Relaxed structures from a DFT study of Cl on O's site in a stack of amorphous Al2O3 between Mo(110) electrodes with 6.2 more O per nm²

They can include metastable forms and reference structures, such as a clean host or a free molecule. Learned potentials proposed many of the starting structures, and made any amorphous part.

A periodic cell (Al66ClMo80O112), relaxed in r2SCAN:
259
Lattice="10.3305 0 0 -0.961 10.8722 0 -0.2995 -0.2662 28.168" pbc="T T T"
Mo 1.634 2.405 -0.002
Mo 9.396 2.932 0.015
Mo 6.526 3.79 0.011
Mo 8.818 5.784 0.019
Mo 3.442 9.884 0.046
Mo 6.906 1.079 0.1
Mo 4.276 1.633 0.094
Mo 1.081 5.232 0.097
Mo 0.845 10.559 0.083
Mo 3.594 7.201 0.179
Mo -0.431 9.517 2.113
Mo 7.29 10.122 2.115
Mo 2.961 0.664 2.201
Mo 0.315 1.347 2.236
Mo 7.964 1.969 2.2
Mo 5.335 2.673 2.241
Mo 2.701 3.391 2.163
Mo 0.029 4.031 2.239
Mo 7.714 4.737 2.175
Mo 5.089 5.398 2.237
Mo 2.451 6.096 2.212
Mo -0.201 6.832 2.216
Mo 7.472 7.474 2.161
Mo 4.861 8.123 2.188
Mo 4.641 10.778 2.239
Mo 2.176 8.827 2.265
Mo 9.423 0.313 4.398
Mo 6.819 0.979 4.446
Mo 4.154 1.662 4.447
Mo 1.505 2.348 4.439
Mo 9.184 3.055 4.436
Mo 6.555 3.686 4.443
Mo 3.904 4.39 4.428
Mo 1.25 5.093 4.442
Mo 8.93 5.76 4.445
Mo 6.305 6.435 4.4
Mo 3.662 7.121 4.447
Mo 1.017 7.803 4.403
Mo 8.688 8.492 4.413
Mo 6.06 9.161 4.447
Mo 0.778 10.5 4.434
Mo 3.44 9.825 4.453
Mo 0.309 1.324 6.635
Mo 2.697 3.347 6.642
Mo 7.713 4.72 6.644
Mo 5.074 5.371 6.615
Mo 2.451 6.064 6.644
Mo 7.487 7.493 6.599
Mo -0.42 9.506 6.593
Mo 2.975 0.625 6.705
Mo 7.995 1.96 6.681
Mo 5.38 2.635 6.654
Mo 0.043 4.039 6.681
Mo -0.215 6.777 6.678
Mo 4.879 8.076 6.705
Mo 2.243 8.779 6.701
Mo 7.269 10.158 6.725
Mo 4.676 10.77 6.782
Mo 8.768 5.919 8.676
Mo 4.183 1.595 8.835
Mo 9.175 3.031 8.771
Mo 3.973 4.207 8.824
Mo 1.389 5.109 8.835
Mo 6.146 6.158 8.79
Mo 0.997 7.887 8.788
Mo 9.618 0.325 8.868
Mo 1.542 2.283 8.889
Mo 6.627 3.529 8.894
Mo 8.864 8.596 8.874
Mo 6.102 8.819 8.943
Mo 0.888 10.47 8.874
Mo 3.561 9.662 8.973
Mo 6.832 0.97 9.076
Mo 3.594 7.088 9.078
O 7.468 7.42 10.036
O 2.622 1.06 10.214
O 2.338 3.808 10.219
O 4.597 5.663 10.249
O 7.027 10.407 10.186
O 5.034 0.356 10.258
O -0.099 2.003 10.283
O 1.688 6.661 10.302
Cl -0.459 4.708 10.408
O 4.566 8.479 10.536
O 6.566 4.203 10.961
Al 3.773 0.461 11.611
O 7.301 1.492 11.621
Al 0.318 6.868 11.562
Al 2.733 3.318 11.833
Al 5.302 5.149 11.831
Al 7.559 7.324 11.819
Al 8.153 -0.015 11.97
Al -0.124 2.214 12.067
O 4.028 2.159 12.141
Al 7.302 3.114 12.131
O 8.984 6.43 12.24
O 0.528 8.484 12.202
O 5.915 6.78 12.308
O 7.794 8.99 12.345
O 9.886 0.494 12.353
Al 4.655 8.171 12.404
O 8.99 3.421 12.63
O 3.656 4.67 12.639
O 3.761 9.974 12.633
O 1.42 10.692 12.589
Al -0.236 10.053 12.666
O 0.895 5.681 12.793
O 3.085 7.403 12.775
O 1.379 2.823 12.872
Al 2.128 8.993 12.932
O 6.05 3.877 13.331
Al 9.58 5.003 13.41
Al 2.52 5.86 13.447
Al 4.671 2.708 13.691
O 6.613 10.651 13.74
Al 7.745 9.349 14.11
Al 4.825 10.499 14.13
O 5.113 8.618 14.162
O 5.585 1.402 14.32
O -0.829 9.655 14.339
O 8.14 5.411 14.425
O 1.752 8.704 14.609
Al 1.726 3.27 14.766
O 0.08 4.153 14.831
O 3.357 2.526 14.87
Al 6.762 4.377 14.935
O 2.274 5.123 15.051
O 7.432 7.974 15.108
O 7.981 3.103 15.445
O -0.18 6.984 15.451
Al 0.17 8.751 15.533
Al 8.414 6.62 15.629
O 3.721 10.51 15.606
O 5.887 5.882 15.669
Al 5.633 7.742 15.671
Al 2.852 9.071 15.944
Al 4.681 1.514 15.982
O 5.548 3.415 16.101
Al 0.81 5.61 16.124
O 0.949 2.349 16.213
Al 9.597 3.209 16.261
O 3.909 7.737 16.358
Al 7.106 2.666 16.927
O 1.382 9.331 16.863
O 6.332 9.141 17.028
O 9.224 9.148 17.026
O 6.164 1.164 17.098
O -0.441 4.748 17.172
Al 5.569 4.983 17.245
O 8.101 6.68 17.349
O 1.715 6.437 17.448
O 3.469 1.405 17.468
O 8.764 2.156 17.592
Al 1.732 1.745 17.661
Al 7.782 8.38 17.7
O 7.115 4.261 17.816
Al 3.567 6.721 17.782
O 3.857 4.844 17.92
Al 5.684 10.532 17.907
O 5.426 6.662 18.123
Al 0.208 9.605 18.064
Al 8.676 5.268 18.51
O 1.148 0.369 18.63
O 4.167 9.94 18.576
Al 4.148 0.517 18.851
O 1.671 3.012 18.927
Al 1.124 6.848 19.083
O 7.559 0.343 19.298
Al 8.479 1.963 19.327
Al 2.962 4.186 19.256
O 2.956 7.604 19.277
O -0.528 6.388 19.505
O 7.573 8.225 19.498
O 0.324 8.573 19.459
Al 6.268 6.882 19.641
O 9.253 3.802 19.71
O 7.454 5.67 19.923
O 2.163 10.371 19.902
O 5.102 1.365 19.982
O 2.039 5.503 20.038
Al 0.436 3.073 20.196
Al 3.374 9.118 20.159
O -0.358 1.443 20.331
O 7.152 2.748 20.287
Al 9.172 7.892 20.395
Al 1.489 -0.111 20.472
O 3.791 3.523 20.66
Al 6.478 0.405 20.794
O 4.917 6.64 20.755
Al 7.729 4.304 20.945
Al 5.444 2.809 21.049
Al 3.15 6.56 20.979
O 4.757 9.651 21.148
O -0.851 9.824 21.284
O 2.599 8.109 21.682
Al 9.495 0.488 21.841
O 1.981 0.83 21.833
O 1.098 3.553 21.799
O 6.1 4.387 21.871
O 6.917 10.572 21.927
O 6.033 1.531 22.212
Al 2.883 3.798 22.223
O 9.069 7.536 22.184
O 8.865 4.71 22.282
O 3.437 5.49 22.421
Al 5.31 5.915 22.424
O 8.915 2.113 22.451
Al 5.874 9.194 22.454
O 6.268 7.486 22.663
Al -0.367 3.466 22.83
Al -0.997 9.15 23.134
Al 2.998 0.88 23.214
Al 7.378 1.926 23.227
O 3.669 2.572 23.22
Al 8.919 6.138 23.283
Al 2.204 8.534 23.345
O -0.135 0.119 23.484
O 2.834 10.168 23.657
O 0.506 8.562 23.872
O 5.345 9.214 24.159
O 7.116 3.298 24.3
O 0.033 5.772 24.271
O 5.151 5.901 24.317
O 7.918 8.977 24.321
O 0.142 3.011 24.408
O 7.605 6.13 24.432
Al 6.594 7.676 24.546
O 7.382 0.835 24.603
O 2.509 7.29 24.595
Al 0.477 1.25 24.745
O 2.205 1.299 24.759
O 2.562 4.31 24.85
Al 4.129 10.257 24.945
Al 6.454 4.789 25.044
Al 3.491 5.849 25.032
Al 3.541 2.66 25.157
Al 0.692 7.249 25.201
Al 7.526 10.492 25.236
O 4.846 1.121 25.284
Al 0.823 4.439 25.35
Al 6.3 2.137 25.476
O 5.122 3.559 25.692
O 9.902 0.413 25.991
O 1.189 5.953 26.445
O 6.583 7.715 26.437
O -0.368 8.064 26.45
O 4.131 9.419 26.482
O 4.061 5.86 26.746
O 0.359 3.454 26.842
O 7.028 4.963 26.796
O 7.3 2.286 26.933
O 2.982 2.616 26.949
O 6.759 10.383 26.895
Mo 8.38 7.894 27.871
Mo 5.878 6.333 27.953
Mo 5.676 8.899 27.963
Mo 9.378 0.226 28.07
Mo 3.813 4.213 28.149
Mo 0.69 7.493 28.153

A periodic cell (Al66ClMo80O112), relaxed in r2SCAN:
259
Lattice="10.3305 0 0 -0.961 10.8722 0 -0.2995 -0.2662 28.168" pbc="T T T"
Mo 9.413 2.911 0.006
Mo 6.548 3.771 0.013
Mo 8.833 5.761 0.006
Mo 3.456 9.848 0.039
Mo 6.92 1.055 0.091
Mo 4.29 1.609 0.067
Mo 1.101 5.21 0.097
Mo 0.861 10.531 0.074
Mo 3.605 7.171 0.173
Mo 2.725 3.357 2.148
Mo 7.491 7.441 2.147
Mo -0.415 9.486 2.102
Mo 7.308 10.09 2.097
Mo 2.981 0.633 2.184
Mo 0.335 1.317 2.223
Mo 7.983 1.94 2.184
Mo 5.35 2.644 2.229
Mo 0.052 4 2.231
Mo 7.734 4.707 2.16
Mo 5.108 5.371 2.227
Mo 2.479 6.062 2.205
Mo -0.181 6.798 2.213
Mo 4.882 8.095 2.181
Mo 4.654 10.751 2.225
Mo 2.192 8.793 2.257
Mo 9.439 0.281 4.375
Mo 6.844 0.937 4.424
Mo 4.166 1.629 4.438
Mo 1.525 2.304 4.432
Mo 9.204 3.018 4.415
Mo 6.577 3.651 4.427
Mo 3.921 4.352 4.428
Mo 1.274 5.04 4.44
Mo 8.948 5.724 4.433
Mo 6.324 6.393 4.392
Mo 3.675 7.083 4.442
Mo 1.04 7.763 4.387
Mo 8.704 8.457 4.4
Mo 6.076 9.115 4.424
Mo 3.459 9.791 4.442
Mo 0.796 10.463 4.415
Mo 0.346 1.28 6.608
Mo 7.998 1.92 6.639
Mo 5.402 2.592 6.626
Mo 7.742 4.667 6.641
Mo 5.112 5.34 6.592
Mo 2.477 6.018 6.649
Mo -0.183 6.726 6.648
Mo 7.511 7.454 6.585
Mo -0.398 9.462 6.555
Mo 2.986 0.59 6.692
Mo 2.718 3.299 6.664
Mo 0.064 3.985 6.659
Mo 4.901 8.042 6.697
Mo 2.265 8.735 6.69
Mo 7.283 10.134 6.704
Mo 4.686 10.733 6.759
Mo 9.227 2.856 8.702
Mo 8.832 5.875 8.67
Mo 9.463 0.21 8.812
Mo 4.218 1.577 8.812
Mo 4.086 4.218 8.766
Mo 1.379 5.03 8.827
Mo 6.196 6.146 8.799
Mo 1.018 7.828 8.773
Mo 8.872 8.437 8.815
Mo 0.789 10.432 8.813
Mo 6.602 3.522 8.885
Mo 3.583 9.637 8.944
Mo 1.433 2.228 8.983
Mo 6.098 8.784 8.965
Mo 6.809 0.981 9.116
Mo 3.598 7.08 9.075
O 2.678 0.911 10.052
O 2.565 3.846 10.095
O 7.438 7.441 10.077
O 4.621 5.686 10.243
O 6.981 10.387 10.208
O 5.024 0.327 10.257
O 1.671 6.578 10.282
Cl 9.783 4.553 10.358
O 4.563 8.461 10.531
O 6.588 4.229 10.947
O 0.899 2.432 10.98
O 7.24 1.543 11.541
Al 0.301 6.747 11.541
Al 3.684 0.4 11.576
Al 2.399 3.173 11.769
Al 5.267 5.127 11.838
Al 8.109 0.064 11.936
Al 7.567 7.3 11.856
O 3.813 2.095 12.1
Al 7.301 3.14 12.145
O 8.966 6.33 12.208
O 0.465 8.351 12.202
O 9.822 0.509 12.312
O 5.899 6.782 12.325
O 7.964 8.974 12.346
Al -0.023 2.203 12.41
Al 4.604 8.145 12.412
O 1.283 10.581 12.434
O 3.618 4.56 12.64
Al -0.394 9.917 12.556
O 3.664 9.951 12.611
O 8.98 3.38 12.732
O 0.888 5.56 12.757
O 3.041 7.353 12.76
Al 2.041 8.941 12.898
O 1.401 2.817 13.286
O 6.014 3.889 13.312
Al 2.514 5.781 13.429
Al 9.562 4.986 13.465
Al 4.528 2.748 13.586
O 6.545 10.622 13.639
O 5.049 8.637 14.148
Al 7.73 9.38 14.092
Al 4.744 10.531 14.077
O 5.519 1.446 14.215
O -0.854 9.701 14.33
O 8.096 5.442 14.426
O 1.727 8.737 14.595
Al 1.78 3.348 14.939
Al 6.723 4.39 14.935
O 3.413 2.596 14.974
O 0.063 4.274 14.953
O 2.279 5.193 15.096
O 7.387 8.006 15.075
O 7.988 3.154 15.482
O -0.224 7.037 15.455
Al 0.147 8.799 15.514
Al 8.367 6.658 15.629
O 3.703 10.563 15.585
O 5.864 5.919 15.682
Al 5.599 7.779 15.66
Al 2.832 9.119 15.921
Al 4.692 1.589 15.951
O 5.571 3.458 16.142
Al 0.772 5.676 16.147
O 0.948 2.429 16.316
Al 9.593 3.287 16.337
O 3.89 7.793 16.371
O 1.358 9.381 16.844
Al 7.105 2.72 16.961
O 6.325 9.178 17.013
O 9.195 9.19 17.035
O 6.179 1.196 17.067
O -0.443 4.817 17.259
Al 5.567 5.025 17.267
O 8.072 6.725 17.355
O 3.48 1.44 17.492
O 1.695 6.505 17.464
O 8.758 2.211 17.63
Al 1.752 1.774 17.724
Al 7.758 8.419 17.716
Al 3.553 6.763 17.782
O 7.107 4.311 17.87
O 3.842 4.888 17.936
Al 5.688 10.572 17.889
Al 0.185 9.652 18.046
O 5.411 6.705 18.142
Al 8.67 5.331 18.548
O 4.185 9.969 18.573
O 1.162 0.39 18.672
Al 4.166 0.548 18.855
O 1.678 3.041 18.977
Al 1.128 6.901 19.107
O 7.552 0.371 19.297
Al 2.959 4.226 19.28
O 2.949 7.635 19.29
Al 8.467 1.987 19.351
O -0.536 6.495 19.515
O 7.55 8.273 19.515
O 0.332 8.69 19.503
Al 6.258 6.92 19.657
O 9.257 3.868 19.756
O 2.219 10.402 19.93
O 5.119 1.4 19.985
O 7.458 5.727 19.966
O 2.026 5.541 20.063
Al 3.41 9.14 20.149
Al 0.424 3.088 20.217
O 9.934 1.478 20.339
O 7.16 2.778 20.316
Al 9.15 7.967 20.428
Al 0.56 10.636 20.472
O 3.8 3.56 20.678
Al 6.481 0.425 20.797
O 4.904 6.663 20.769
Al 7.741 4.337 20.96
Al 3.141 6.584 21.005
Al 5.451 2.835 21.061
O 4.78 9.66 21.149
O -0.895 9.808 21.306
O 2.597 8.133 21.697
Al 9.515 0.503 21.844
O 1.928 0.745 21.848
O 1.105 3.551 21.822
O 6.104 4.41 21.89
O 6.918 10.604 21.944
O 6.028 1.545 22.221
Al 2.886 3.814 22.239
O 9.076 7.545 22.21
O 8.869 4.717 22.309
O 3.438 5.509 22.448
Al 5.318 5.936 22.424
O 8.932 2.113 22.484
Al 5.89 9.207 22.457
O 6.289 7.497 22.656
Al -0.364 3.474 22.846
Al 2.972 0.865 23.204
Al 7.386 1.911 23.227
O 3.652 2.552 23.209
Al -1.001 9.151 23.16
Al 8.93 6.147 23.297
Al 2.211 8.548 23.36
O -0.156 0.114 23.51
O 2.844 10.179 23.669
O 0.513 8.575 23.892
O 5.342 9.203 24.156
O 7.131 3.288 24.303
O 0.045 5.779 24.284
O 5.17 5.927 24.322
O 7.915 8.969 24.34
O 0.146 3.018 24.422
O 7.614 6.129 24.441
Al 6.588 7.667 24.545
O 7.357 0.818 24.607
O 2.517 7.296 24.606
Al 0.471 1.257 24.75
O 2.199 1.293 24.76
O 2.569 4.308 24.839
Al 4.146 10.265 24.945
Al 6.466 4.785 25.03
Al 3.503 5.848 25.017
Al 3.541 2.649 25.145
Al 0.706 7.251 25.208
Al 7.531 10.495 25.229
O 4.84 1.121 25.324
Al 0.835 4.441 25.353
Al 6.299 2.139 25.472
O 5.119 3.562 25.663
O 9.893 0.43 25.999
O 6.59 7.697 26.439
O 1.203 5.948 26.454
O -0.355 8.061 26.46
O 4.15 9.418 26.481
O 4.071 5.841 26.738
O 0.379 3.441 26.844
O 7.038 4.942 26.789
O 7.309 2.269 26.927
O 2.991 2.607 26.941
O 6.771 10.363 26.892
Mo 5.892 6.309 27.944
Mo 8.387 7.873 27.866
Mo 5.689 8.877 27.959
Mo 9.392 0.201 28.065
Mo 3.837 4.189 28.134
Mo 1.35 2.118 28.159
Mo 0.705 7.468 28.154
